Relaxed surfaces of PdHf7O16 (C2/c)

Miller indices refer to the conventional cell with roughly a = 10.3 Å, b = 11.3 Å, c = 11.0 Å, beta = 116.8°. A slab's termination, or an adsorbate's site, needn't be the most stable one. Unless it was free, the lattice is the bulk crystal's, which may come from another functional.

A (11-2) slab (42 Hf, 96 O and 6 Pd atoms), relaxed in r2SCAN:
144
Lattice="7.7181 0 0 2.9224 15.1664 0 0 0 30.0664" pbc="T T F"
O 3.417 5.408 7.478
O 5.59 2.47 7.847
O 0.888 2.918 7.837
O 2.863 9.227 7.965
O 7.743 14.697 8.214
Hf 3.427 7.405 8.278
Hf 1.863 4.496 8.49
O 5.465 6.618 8.539
Hf 5.043 4.525 8.626
O 5.174 10.584 8.699
Hf 4.151 1.263 8.797
Hf 7.27 1.967 8.95
O 3.424 3.297 8.927
O 10.493 15.002 8.92
O 1.667 6.711 9
O 8.096 11.648 9.081
Hf 8.906 13.411 9.239
O 6.793 4.019 9.507
O 3.06 12.417 9.468
Hf 3.441 10.304 9.588
O 2.441 0.547 9.734
Pd 4.327 13.967 9.677
O 3.931 8.144 10.029
Hf 6.572 10.7 10.024
O 5.463 1.391 10.231
O 6.891 8.632 10.273
O 1.59 4.513 10.422
O 4.452 5.337 10.438
O 5.928 12.918 10.364
Pd 5.535 7.126 10.529
Hf 8.75 7.646 10.798
O 8.043 2.194 10.872
O 9.487 9.548 10.881
O 7.229 6.221 11.122
O 8.66 13.709 11.172
O 4.761 10.471 11.257
Hf 7.504 4.246 11.451
O 3.89 14.408 11.499
Hf 1.86 1.201 11.72
O 3.308 2.602 11.661
Hf 3.076 4.639 11.813
O 2.41 6.644 11.965
O 7.39 11.241 11.974
Hf 5.098 1.55 12.224
Hf 6.784 13.239 12.18
O 3.638 0.102 12.296
O 5.877 3.467 12.341
O 5.158 7.498 12.524
O 2.649 11.66 12.675
Hf 10.067 13.621 12.744
O 8.121 8.299 12.81
O 1.278 4.184 12.893
Hf 8.893 10.198 12.861
O 6.658 0.551 13.024
Hf 4.485 10.602 13.22
O 5.306 12.549 13.413
O 3.977 5.147 13.535
O 3.018 9.203 13.569
O 1.555 1.37 13.712
Hf 3.318 7.194 13.738
O 8.263 13.31 13.73
O 6.935 5.53 14.022
Hf 6.604 7.609 13.952
O 4.558 2.208 14.186
O 5.982 9.638 14.222
Hf 5.459 4.075 14.373
O 3.288 14.105 14.506
Hf 7.52 1.018 14.849
O 7.259 3.038 14.817
Pd 8.556 4.608 14.779
O 1.813 6.359 14.856
O 8.57 10.453 14.895
Hf 2.944 1.498 15.218
O 4.817 7.23 15.171
O 3.855 11.324 15.211
O 6.128 14.645 15.25
Pd 4.831 13.075 15.287
O 2.38 3.577 15.56
Hf 7.927 13.608 15.694
O 7.404 8.045 15.844
O 5.906 0.308 15.88
O 6.452 12.153 16.044
Hf 6.783 10.074 16.115
O 5.123 4.373 16.337
Hf 2.35 10.489 16.329
O 1.191 1.147 16.354
O 2.65 8.48 16.498
O 9.409 12.536 16.531
O 8.08 5.134 16.653
Hf 8.901 7.08 16.846
O 3.806 1.965 17.042
Hf 4.493 7.484 17.206
O 4.391 13.499 17.173
Hf 3.319 4.062 17.322
O 5.265 9.384 17.256
O 3.019 6.023 17.391
O 8.229 10.185 17.543
O 7.509 14.216 17.725
Hf 5.366 0.966 17.842
O 6.826 2.414 17.77
Hf 6.602 4.444 17.887
O 5.997 6.442 18.092
O 3.258 11.039 18.102
Hf 0.886 1.316 18.346
Hf 2.592 13.044 18.253
O 10.078 15.081 18.406
O 1.778 3.275 18.567
Hf 5.882 13.437 18.615
O 8.625 7.212 18.809
O 4.726 3.974 18.894
O 6.157 11.462 18.945
O 2.421 0.323 19.195
O 3.899 8.135 19.185
Hf 4.636 10.037 19.269
Pd 7.851 10.557 19.537
O 8.934 12.346 19.629
O 4.079 13.17 19.645
O 7.458 4.765 19.702
O 5.001 1.126 19.835
O 6.495 9.05 19.794
Hf 6.815 6.983 20.043
O 9.455 9.539 20.037
O 8.023 1.969 20.333
Pd 1.341 3.716 20.39
Hf 2.227 7.379 20.479
O 2.608 5.266 20.599
O 6.594 13.664 20.559
Hf 4.48 4.272 20.828
O 5.29 6.035 20.985
Hf 3.194 0.55 21.117
O 2.893 2.681 21.146
O 4.001 10.972 21.067
O 9.962 14.386 21.14
Hf 6.313 1.254 21.269
O 8.212 7.099 21.368
Hf 8.343 13.158 21.441
O 7.922 11.065 21.527
Hf 3.805 13.187 21.577
Hf 2.241 10.278 21.788
O 5.644 2.986 21.852
O 2.805 8.455 22.102
O 4.874 0.046 22.219
O 4.78 14.765 22.229
O 9.97 12.275 22.588

A (22-3) slab (56 Hf, 128 O and 8 Pd atoms), relaxed in r2SCAN:
192
Lattice="7.7181 0 0 -1.19 24.9319 0 0 0 26.6041" pbc="T T F"
O 5.786 5.327 7.397
O 1.729 11.834 7.485
O 0.609 9.294 7.706
O 5.253 18.136 7.709
O 1.167 6.22 7.857
O 4.698 12.641 7.923
O 3.998 15.585 7.947
O 4.653 2.86 7.979
O 0.456 18.978 8.07
O -0.104 22.043 8.152
O 0.733 24.914 8.301
O 5.112 0.194 8.385
Hf 1.9 7.975 8.394
O 3.492 9.517 8.382
Hf 0.144 11.081 8.415
Hf 4.22 4.788 8.484
O -0.707 15.813 8.467
O -0.086 3.209 8.642
Hf 7.302 5.273 8.628
O 3.788 6.931 8.565
Hf 5.419 14.347 8.579
Hf 3.672 17.425 8.632
Hf 3.229 11.612 8.713
O -0.395 13.214 8.682
O 2.795 22.114 8.712
Pd 6.037 1.847 8.836
O 3.07 19.492 8.806
Hf 1.204 20.666 8.772
Pd 5.069 8.434 8.944
Hf 6.8 17.861 8.901
Hf 1.571 1.921 9.232
Hf 0.929 14.668 9.175
Hf -0.658 23.629 9.187
O 6.092 10.176 9.306
Hf 4.439 20.885 9.336
Hf 2.502 24.163 9.272
O 2.509 3.802 9.444
O 6.674 7.278 9.434
O 1.849 16.55 9.537
O 2.537 13.516 9.646
O 7.564 0.745 9.669
O 5.33 22.684 9.723
O 6.069 19.75 9.838
O 5.522 4.758 9.916
O 1.385 10.928 9.928
O 4.904 17.192 10.136
O 3.136 1.068 10.195
O 1.657 7.923 10.356
O 0.786 23.231 10.455
O 5.194 14.183 10.558
O 0.38 5.388 10.659
O 4.004 11.613 10.745
O 1.004 20.369 10.723
O 5.63 2.084 10.777
O 4.652 8.569 10.818
O -0.171 17.789 10.967
O 0.365 14.885 11.055
O 3.436 24.146 11.125
O 1.108 2.399 11.184
O 3.919 21.05 11.245
Hf -0.206 7.32 11.28
Hf 5.542 10.465 11.332
Hf 1.86 4.287 11.412
O 3.413 5.632 11.404
O 6.963 11.915 11.536
Hf 3.388 13.48 11.528
Pd 1.394 16.62 11.498
O -0.406 9.293 11.741
Hf -0.794 19.683 11.71
Hf 3.095 7.55 11.825
O 2.682 18.117 11.775
Hf 4.834 22.895 11.826
O 6.408 24.232 11.804
Hf 7.229 1.381 11.93
Hf 5.243 4.4 11.876
Hf 1.055 10.724 11.899
O 3.038 15.501 11.909
Hf 3.895 1.076 12.05
Hf 6.569 13.834 12.085
Hf 4.505 16.981 12.091
O 6.625 21.679 12.103
Hf 2.341 20.083 12.247
O 3.639 3.157 12.263
O 6.056 6.335 12.315
O 1.871 12.556 12.448
Pd 0.265 23.171 12.371
O 2.574 9.545 12.522
O 5.338 18.801 12.636
O 6.67 3.322 12.768
O 1.314 6.999 12.778
O 5.996 15.789 12.754
O 1.245 24.823 12.76
O 1.826 22.049 12.951
O 5.585 0.669 13.133
O 4.825 13.222 13.054
O 0.618 19.505 13.244
O 5.227 10.228 13.36
O 1.45 4.131 13.471
O 1.02 16.511 13.55
O 4.018 7.684 13.654
O 0.365 1.479 13.836
O 4.6 4.909 13.844
O 4.531 22.734 13.826
O -0.152 13.943 13.85
O 0.507 10.932 13.968
O 3.27 20.187 14.082
Pd 5.579 6.562 14.233
O 3.974 17.176 14.156
O 3.396 1.644 14.342
O -0.211 23.397 14.289
Hf 3.504 9.649 14.357
O 6.938 8.053 14.501
Hf 1.339 12.752 14.513
Hf -0.724 15.899 14.519
Hf 3.14 3.724 14.554
Hf 1.792 0.4 14.728
Hf 7.524 3.42 14.674
O 2.807 14.231 14.695
Hf 4.79 19.009 14.706
O 7.155 5.5 14.8
Hf 1.011 6.837 14.778
O 3.163 11.616 14.829
Hf 2.75 22.183 14.779
Hf 6.638 10.05 14.894
O 6.25 20.439 14.863
Pd 4.451 13.113 15.106
Hf 2.457 16.252 15.076
O 6.6 17.818 15.068
Hf 5.174 0.513 15.192
O 2.432 24.1 15.2
Hf 0.303 19.267 15.272
Hf 6.051 22.412 15.324
O 5.927 2.402 15.42
O 1.925 8.683 15.359
O 2.409 5.586 15.479
O 5.479 14.848 15.549
O 6.016 11.944 15.637
O 1.405 2.716 15.828
O 1.193 21.164 15.786
O 4.84 9.364 15.881
O 1.841 18.12 15.859
O 5.465 24.344 15.945
O 0.651 15.549 16.046
O 5.059 6.501 16.149
O 4.188 21.809 16.248
O 3.899 3.733 16.409
O 0.941 12.54 16.468
O 1.512 0.042 16.688
O 4.46 18.804 16.676
O -0.224 9.982 16.766
O 7.189 4.055 16.935
O 0.515 7.049 16.882
O 3.308 16.216 16.958
O 3.996 13.182 17.067
O 4.526 0.998 17.16
O -0.829 22.455 17.17
Hf 3.343 5.57 17.332
Hf 1.406 8.848 17.268
O -0.247 19.557 17.298
Hf 5.464 2.88 17.372
Hf 6.503 6.103 17.417
Hf 4.916 15.065 17.429
Hf 6.763 11.872 17.703
Pd 0.776 21.299 17.661
Pd 0.998 2.953 17.768
Hf 4.641 9.066 17.832
O 2.775 10.24 17.798
O 3.049 7.618 17.892
O 6.24 16.518 17.922
Hf 2.616 18.121 17.891
O 7.121 1.592 17.962
Hf 2.173 12.308 17.972
Hf 0.426 15.386 18.025
O 2.057 22.801 18.039
Hf 6.26 24.459 17.976
Hf 2.815 0.013 18.12
O 6.552 13.919 18.137
O 1.923 4.607 18.219
Hf 5.701 18.652 18.189
O 2.353 20.216 18.223
Hf 3.944 21.758 18.21
O 5.111 4.818 18.303
O 5.949 7.689 18.453
O 5.389 10.755 18.534
O 2.382 1.941 18.625
O 1.847 14.148 18.657
O 1.147 17.091 18.681
O 4.678 23.512 18.747
O 0.591 11.596 18.895
O 5.235 20.438 18.898
O 4.116 17.899 19.119
O 0.059 24.406 19.207

A (221) slab (56 Hf, 128 O and 8 Pd atoms), relaxed in r2SCAN:
192
Lattice="7.7181 0 0 1.5432 24.6928 0 0 0 26.579" pbc="T T F"
O 0.903 9.901 7.582
O 8.307 24.513 7.722
O 3.349 6.004 7.819
O 7.416 12.422 7.828
O 3.999 18.398 7.845
O 3.849 9.082 7.937
O 8.063 15.336 7.923
O 4.903 15.543 7.853
O 1.525 21.599 7.877
O 7.234 2.776 8.02
O 4.206 3.049 7.96
O 4.472 21.472 8.059
O 2.718 12.29 8.378
O 6.953 18.357 8.401
O 6.191 5.884 8.541
Hf 7.023 10.618 8.539
O 3.495 24.503 8.489
Hf 4.614 7.384 8.587
O 6.454 8.514 8.6
Hf 1.051 13.622 8.615
Pd 3.451 16.695 8.607
Hf 7.703 22.907 8.64
Hf 0.296 1.058 8.678
Hf 2.71 4.364 8.694
Hf 2.444 10.19 8.739
Hf 5.233 19.743 8.668
O 7.017 20.911 8.686
Hf 6.624 16.328 8.794
O 1.967 2.376 8.945
Hf 5.871 3.811 8.917
Hf 8.651 19.661 8.877
Hf 3.587 1.136 9.024
Hf 4.414 13.528 9.007
Pd 3.023 22.311 9.038
O 2.833 14.798 9.121
Hf 7.814 7.146 9.194
O 1.85 17.783 9.335
O 5.26 11.553 9.386
O 1.049 5.321 9.512
O 6.136 23.983 9.452
O 1.795 8.185 9.664
O 6.145 14.343 9.713
O 2.681 20.518 9.75
O 5.244 2.014 9.937
O 8.313 10.809 10.013
O 4.817 17.004 9.952
O 9.11 23.168 10.028
O 4.072 4.633 10.079
O 4.459 7.588 10.576
O 0.897 13.609 10.624
O 5.185 19.844 10.642
O 7.759 1.188 10.715
O 7.45 16.332 10.739
O 3.2 10.145 10.776
O 8.142 19.406 10.844
O 4.075 22.468 10.833
O 6.739 3.869 10.899
O 3.034 0.822 10.977
O 3.952 13.16 10.976
O 7.316 6.969 11.093
Hf 4.761 11.232 11.398
Hf 1.279 17.505 11.36
Hf 2.645 8.249 11.538
O 6.995 22.278 11.544
Hf 5.495 23.724 11.451
Pd 6.207 2.066 11.63
Hf 0.498 5.111 11.611
O 6.189 9.761 11.612
Hf 6.834 14.379 11.589
O 2.707 16.064 11.631
O 1.962 3.674 11.677
Hf 3.43 20.622 11.71
O 3.044 18.648 11.812
O 2.308 6.252 11.95
O 6.516 12.391 11.921
Hf 2.402 14.094 11.917
Hf 8.024 10.984 12.016
Hf 4.494 17.248 11.991
Hf 6.674 20.321 11.96
Hf 8.774 23.457 12.031
O 5.72 0.163 12.124
Hf 1.571 1.739 12.093
Hf 3.797 4.793 12.055
Pd 5.749 7.842 12.125
O 1.175 9.195 12.539
O 5.332 15.406 12.497
O 1.861 21.576 12.511
O 4.667 2.971 12.564
O 5.321 5.982 12.736
O 1.843 12.127 12.723
O 6.112 18.306 12.664
O 2.642 24.44 12.757
O 8.351 14.718 12.979
O 4.142 8.508 13.052
O 4.939 20.9 13.06
O 7.565 2.274 13.16
O 8.731 17.692 13.419
O 4.436 11.458 13.527
O 5.182 23.758 13.519
O 7.945 5.248 13.6
O 3.257 13.984 13.843
O 7.479 20.219 13.822
O 2.465 1.66 13.915
O 6.735 7.839 13.856
O 7.403 10.771 14.04
O 3.911 16.995 14.015
O 3.246 4.56 14.082
O 8.26 23.082 14.068
Pd 2.829 12.123 14.454
Hf 4.781 15.172 14.524
Hf 7.007 18.227 14.486
O 2.858 19.803 14.455
Hf 1.347 21.202 14.548
Hf 4.084 2.717 14.588
Hf 8.272 8.982 14.563
O 6.27 13.714 14.629
Hf 3.448 24.337 14.619
Hf 6.176 5.872 14.662
O 2.062 7.575 14.658
O 5.534 1.318 14.767
O 5.871 3.901 14.948
O 6.616 16.291 14.902
Pd 2.371 17.899 14.949
Hf 6.691 24.036 14.868
Hf 1.744 5.586 14.99
O 2.389 10.204 14.967
Hf 5.933 11.717 15.041
Hf 8.08 14.855 14.968
O 3.126 22.38 15.035
Hf 4.626 20.934 15.128
Hf 7.299 2.461 15.219
Hf 3.817 8.733 15.181
O 1.262 12.996 15.486
O 4.626 6.806 15.603
O 5.544 19.144 15.602
O 0.436 0.56 15.735
O 1.839 16.097 15.68
O 6.046 22.191 15.746
O 1.128 3.634 15.84
O 5.378 9.82 15.803
O 3.393 0.122 15.936
O 8.537 18.778 15.864
O 7.681 6.356 15.955
O 4.119 12.378 16.003
O 4.506 15.333 16.5
O 3.761 2.962 16.627
O 7.983 9.157 16.566
O 3.334 17.952 16.642
O 8.73 21.491 16.551
O 7.44 24.141 16.829
O 2.433 5.623 16.866
O 6.783 11.78 16.915
O 7.529 14.645 17.067
O 3.986 20.675 17.127
O 6.728 2.183 17.244
O 3.318 8.413 17.193
Hf 8.482 12.82 17.385
O 5.745 5.168 17.458
Pd 7.098 22.347 17.541
Hf 4.164 6.437 17.572
O 6.611 17.59 17.634
Hf 4.991 18.83 17.555
Hf 7.645 0.305 17.702
Hf 2.707 16.155 17.662
Hf 1.954 3.638 17.785
Hf 6.134 9.775 17.84
Hf 3.345 0.223 17.911
Hf 5.868 15.602 17.885
Hf 8.282 18.908 17.901
Hf 2.418 21.751 17.939
O 3.104 23.748 17.893
Pd 5.127 3.27 17.972
Hf 7.527 6.344 17.964
Hf 1.555 9.347 18.04
O 2.124 11.452 17.979
Hf 3.964 12.582 17.992
O 2.387 14.081 18.038
O 6.626 20.156 18.09
O 1.625 1.609 18.178
O 5.86 7.676 18.201
O 5.649 23.187 18.52
O 4.729 10.884 18.642
O 4.372 16.917 18.619
O 1.344 17.19 18.559
O 4.579 1.568 18.734
O 3.675 4.423 18.726
O 0.515 4.63 18.656
O 8.596 23.06 18.702
O 1.162 7.544 18.751
O 5.229 13.961 18.76
O 1.814 20.145 18.857
O 7.675 10.065 18.997

A (011) slab (42 Hf, 96 O and 6 Pd atoms), relaxed in r2SCAN:
144
Lattice="10.4207 0 0 -5.0796 14.983 0 0 0 24.983" pbc="T T F"
O 2.874 3.097 7.573
O 4.822 6.906 7.595
O -0.415 7.063 7.625
O -2.432 10.583 7.641
O 2.847 10.726 7.639
O 8.028 3.019 7.668
O 0.172 13.829 7.714
O 5.205 13.806 7.708
O 0.362 2.111 8.231
O 5.569 2.116 8.216
O 7.361 5.958 8.182
O 5.522 9.788 8.247
O -2.746 13.428 8.172
Hf 6.477 0.273 8.347
Hf 1.354 4.049 8.281
O 2.033 5.982 8.269
Hf 6.316 7.912 8.291
O 0.39 9.668 8.337
Hf -3.91 11.73 8.318
Hf 1.329 11.72 8.317
Hf 1.174 0.239 8.36
Hf 6.563 4.088 8.375
Pd 1.184 7.827 8.367
O 2.475 13.414 8.422
O 3.022 0.721 9.101
O 8.35 0.684 9.119
O -0.496 4.507 9.117
O 4.69 4.527 9.117
Hf 3.874 2.587 9.266
Hf 9.079 2.599 9.338
Hf -1.36 6.36 9.269
Hf 3.825 6.392 9.264
O -2.331 8.245 9.317
O 2.961 8.315 9.25
Hf -1.401 10.035 9.256
Hf 3.781 10.16 9.299
O -0.447 11.901 9.401
Hf -1.176 13.758 9.385
Pd 4.094 13.849 9.377
O 4.813 12.019 9.5
O 2.135 3.615 10.03
O 0.373 7.367 10.043
O 5.55 7.389 10.046
O 7.36 3.644 10.116
O -3.044 11.208 10.056
O 2.112 11.172 10.089
O -4.616 14.763 10.105
O 0.49 14.935 10.06
O -0.409 2.515 11.212
O 4.802 2.586 11.191
O 2.997 6.249 11.231
O 8.264 6.271 11.231
O 4.831 9.955 11.249
O 3.068 13.794 11.177
O -0.468 9.931 11.273
O -2.108 13.763 11.252
Hf 1.248 3.526 11.917
Hf 6.572 7.22 11.865
Hf 1.233 10.939 11.92
Hf 6.502 10.95 11.88
Hf 1.395 14.759 11.91
O 2.214 1.579 12.031
O 7.352 1.617 12.005
Pd 6.488 3.428 11.953
O 5.65 5.261 12.023
Hf 1.312 7.272 11.954
O 2.218 9.065 12.036
O 0.467 12.817 12.042
Hf -3.797 14.767 12.019
O 0.387 5.357 12.05
O -2.979 9.046 12.093
O 5.73 12.799 12.132
O 4.744 0.167 12.941
O 9.901 0.184 12.851
O 2.992 3.919 12.947
O 8.19 3.937 12.89
O 4.823 7.626 12.933
Hf 3.898 5.712 13.029
O -0.44 7.723 12.96
Pd -1.278 9.555 13.03
O -2.141 11.367 12.978
O 2.996 11.404 12.952
Hf 3.928 13.199 12.964
Hf 3.977 2.045 13.063
Hf 9.129 2.034 13.103
Hf -1.362 5.764 13.118
Hf 3.962 9.457 13.066
Hf -1.265 13.208 13.073
O 0.38 3.028 13.734
O 5.678 3.052 13.71
O 2.239 14.203 13.731
O 2.213 6.735 13.752
O 7.367 6.713 13.752
O 0.408 10.398 13.792
O 5.619 10.469 13.771
O -2.937 14.172 13.806
O 3.098 1.811 14.894
O 8.255 1.775 14.927
O -0.34 5.595 14.937
O 4.837 5.616 14.94
O -2.15 9.34 14.867
O -0.36 13.031 14.923
O 4.747 13.203 14.878
O 3.075 9.368 14.953
O 0.397 0.964 15.483
O 5.658 1.082 15.582
Hf 6.552 10.385 15.645
Pd -3.963 14.118 15.606
Hf 1.307 14.208 15.598
Hf 1.43 2.824 15.684
Hf 6.612 2.949 15.727
O 2.249 4.668 15.733
O 7.541 4.738 15.666
Hf 1.385 6.591 15.719
Hf 6.57 6.623 15.714
Hf 1.337 10.396 15.717
O 0.52 8.456 15.866
O 5.706 8.476 15.866
O -3.14 12.299 15.864
O 2.188 12.262 15.882
O 4.82 3.315 16.646
Pd 4.027 5.156 16.616
Hf -1.352 8.895 16.608
Hf -1.266 12.71 16.636
Hf 4.036 12.744 16.623
O -2.344 14.552 16.561
Hf 3.882 1.263 16.666
Hf 9.12 1.254 16.665
O -0.311 3.195 16.736
Hf -1.106 5.072 16.692
O 3.177 7.001 16.714
Hf 3.857 8.934 16.702
O -2.15 7.025 16.801
O -0.359 10.867 16.767
O 4.848 10.872 16.752
O 2.877 14.539 16.811
O 2.363 2.257 17.344
O 7.642 2.4 17.342
O -2.818 9.964 17.315
O -0.042 14.138 17.269
O 5.347 14.161 17.275
O 5.625 5.921 17.358
O 0.388 6.078 17.388
O 2.336 9.887 17.41

A (021) slab (42 Hf, 96 O and 6 Pd atoms), relaxed in r2SCAN:
144
Lattice="10.4207 0 0 0.1308 11.2795 0 0 0 29.8578" pbc="T T F"
O 4.541 10.931 7.726
O 9.141 8.372 7.905
O 9.879 10.937 7.902
O 3.977 8.095 7.996
Hf 5.453 9.292 8.265
Pd 0.329 9.27 8.373
O 6.669 7.412 8.622
O 1.324 7.451 8.691
O 1.913 1.623 8.77
O 7.209 1.633 8.786
Hf 3.216 0.264 9.19
Hf 8.413 0.206 9.258
Hf 0.762 5.649 9.445
O 7.151 9.937 9.413
O 2.015 9.942 9.479
O 2.151 4.23 9.551
Hf 5.998 5.749 9.574
O 7.354 4.284 9.677
Hf 8.306 8.075 9.73
Hf 3.035 8.049 9.752
O 9.384 6.401 10.005
O 4.911 4.017 10.128
O 4.204 6.442 10.132
O 4.669 9.515 10.082
O 9.919 9.54 10.082
O 10.137 4.005 10.228
O 4.62 1.207 10.319
O 9.801 1.185 10.397
Hf 1.113 2.468 10.382
Hf 6.326 2.486 10.366
O 1.791 6.276 11.011
O 7.047 6.413 11.134
O 2.15 0.576 11.175
O 7.298 0.571 11.216
Hf 3.38 4.818 11.217
Hf 8.607 4.891 11.292
Hf 6.325 10.049 11.544
O 7.971 8.86 11.63
Hf 1.147 10.154 11.577
O 2.557 3.012 11.81
O 2.565 8.609 11.789
O 7.849 3.019 11.864
Pd 8.929 1.368 12.182
Hf 3.754 1.309 12.32
O 5.359 2.545 12.381
O 0.203 2.366 12.452
O 0.105 8.547 12.544
O 9.943 5.716 12.632
O 5.395 8.379 12.596
O 4.683 10.788 12.572
O 9.921 10.937 12.553
O 4.654 5.65 12.654
Hf 1.224 6.957 12.899
Pd 6.318 6.687 13.027
O 2.257 5.003 13.325
O 7.436 5.01 13.338
O 7.246 10.46 13.416
Hf 8.896 9.29 13.545
O 2.186 10.484 13.456
Hf 3.794 9.183 13.648
Hf 6.612 3.104 13.858
Hf 1.346 3.157 13.882
O 7.937 7.453 14.016
O 8.085 1.626 14.098
O 2.92 1.813 14.153
O 2.785 7.435 14.179
Hf 3.82 5.541 14.638
Hf 9.137 5.677 14.585
O 10.08 3.935 14.767
O 5.542 6.841 14.798
O 0.366 6.878 14.807
O 4.985 3.959 14.887
O 5.567 1.571 14.971
O 0.472 1.596 15.091
O 10.316 9.933 15.051
O 5.14 9.97 15.06
Hf 6.862 11.27 15.22
Hf 1.545 11.133 15.273
O 7.631 3.718 15.705
O 7.897 9.375 15.679
O 2.467 3.905 15.76
O 2.745 9.357 15.842
Hf 3.939 2.427 15.999
Hf 9.206 2.374 15.975
Hf 6.888 7.627 16.21
Hf 1.786 7.52 16.312
O 8.497 6.326 16.402
O 3.436 6.351 16.442
O 3.116 0.521 16.52
O 8.294 0.528 16.532
Pd 4.364 10.124 16.831
Hf 9.459 9.853 16.959
O 0.739 11.094 17.226
O 6.029 11.16 17.204
O 0.762 5.873 17.304
O 5.999 6.022 17.286
O 0.156 8.263 17.314
O 5.287 8.431 17.262
O 10.348 3.165 17.406
O 5.193 2.986 17.476
Hf 6.797 4.221 17.538
Pd 1.623 4.163 17.676
O 2.702 2.512 17.994
O 7.994 2.519 18.048
O 8.117 8.201 18.069
O 2.712 7.95 18.228
Hf 9.535 6.656 18.281
Hf 4.358 6.761 18.314
Hf 1.945 0.64 18.566
Hf 7.171 0.712 18.64
O 3.253 4.96 18.642
O 8.401 4.955 18.683
O 3.635 10.397 18.724
O 8.892 10.535 18.847
Hf 4.226 3.044 19.492
Hf 9.439 3.063 19.476
O 0.751 4.346 19.46
O 5.931 4.324 19.539
O 0.414 1.526 19.63
O 5.64 1.514 19.73
O 6.478 10.368 19.725
O 0.763 7.27 19.775
O 6.013 7.295 19.776
O 1.298 10.409 19.853
Hf 2.377 8.735 20.128
Hf 7.647 8.761 20.106
O 3.197 1.247 20.181
O 8.4 1.301 20.307
Hf 4.684 11.061 20.284
O 3.531 6.873 20.445
O 8.667 6.868 20.378
Hf 9.92 11.161 20.413
Hf 2.138 5.325 20.6
Hf 7.335 5.267 20.668
O 3.342 3.897 21.072
O 8.639 3.908 21.088
O 4.014 9.398 21.236
O 9.358 9.359 21.167
Pd 10.353 7.54 21.485
Hf 5.23 7.518 21.593
O 6.705 8.715 21.862
O 0.804 5.873 21.956
O 1.542 8.438 21.952
O 6.141 5.879 22.131

A (010) slab (28 Hf, 64 O and 4 Pd atoms), relaxed in r2SCAN:
96
Lattice="10.4207 0 0 -5.0796 9.7368 0 0 0 25.249" pbc="T T F"
O 7.621 1.268 7.524
O 0.26 3.6 7.524
O -2.639 6.047 7.514
O 5.44 8.558 7.514
O 2.581 1.136 7.605
O 5.3 3.733 7.605
O 2.393 6.091 7.646
O 0.409 8.514 7.646
Hf 9.036 0.007 8.158
Hf -1.155 4.861 8.158
Hf 3.858 4.944 8.313
Hf -1.056 9.661 8.313
Hf 1.358 2.338 8.642
Hf 6.523 2.53 8.642
Hf -3.81 7.303 8.573
Pd 1.401 7.303 8.932
O -0.304 1.269 9.221
O 8.185 3.6 9.221
O -0.231 6.203 9.234
O 5.002 6.208 9.238
O -2.2 8.397 9.238
O 3.033 8.402 9.234
O 4.952 1.327 9.362
O 2.929 3.542 9.362
O 7.521 1.321 10.327
O 0.36 3.547 10.327
O 2.386 6.145 10.318
O -2.885 6.17 10.344
O 5.687 8.435 10.344
O 0.416 8.46 10.318
O 2.264 1.335 10.435
O 5.617 3.534 10.435
Pd 3.94 2.434 10.71
Hf -1.27 2.434 10.875
Hf -1.248 7.251 10.856
Hf 4.049 7.354 10.856
Hf 6.496 0.082 11.54
Hf 1.385 4.786 11.54
Hf 6.561 4.893 11.597
Hf -3.76 9.712 11.597
O 4.834 1.211 12.047
O 3.047 3.658 12.047
O 4.844 5.932 12.007
O -2.043 8.673 12.007
O -0.387 1.062 12.075
O 8.268 3.807 12.075
O -0.276 5.974 12.064
O 3.077 8.632 12.064
O 2.174 1.063 13.242
O 7.474 1.105 13.185
O 0.407 3.763 13.185
O 5.707 3.805 13.242
O 2.283 5.93 13.174
O -2.916 6.079 13.202
O 5.718 8.526 13.202
O 0.518 8.675 13.174
Hf 3.891 0.025 13.652
Hf 3.99 4.844 13.652
Hf -1.254 4.95 13.709
Hf 4.056 9.655 13.709
Hf 6.502 2.383 14.393
Hf 1.379 2.486 14.393
Hf 1.401 7.303 14.374
Pd -3.81 7.303 14.539
O 4.934 6.203 14.814
O -2.133 8.402 14.814
O -0.285 1.277 14.931
O 4.865 1.302 14.905
O 3.016 3.567 14.905
O 8.166 3.591 14.931
O -0.229 6.189 14.922
O 3.03 8.416 14.922
O -2.798 6.195 15.887
O 5.599 8.41 15.887
O 2.331 1.34 16.012
O 7.519 1.335 16.015
O 0.362 3.534 16.015
O 5.55 3.529 16.012
O 2.367 6.137 16.028
O 0.434 8.468 16.028
Pd -1.27 2.434 16.317
Hf 4.028 7.206 16.607
Hf -1.227 7.399 16.607
Hf 3.94 2.434 16.676
Hf 1.187 0.075 16.936
Hf 6.694 4.793 16.936
Hf 1.286 4.875 17.091
Hf 1.515 9.73 17.091
O -0.278 1.222 17.603
O 8.159 3.646 17.603
O 5.251 6.004 17.644
O -2.45 8.601 17.644
O 5.111 1.179 17.735
O 2.77 3.69 17.735
O -0.129 6.137 17.726
O 2.931 8.468 17.726
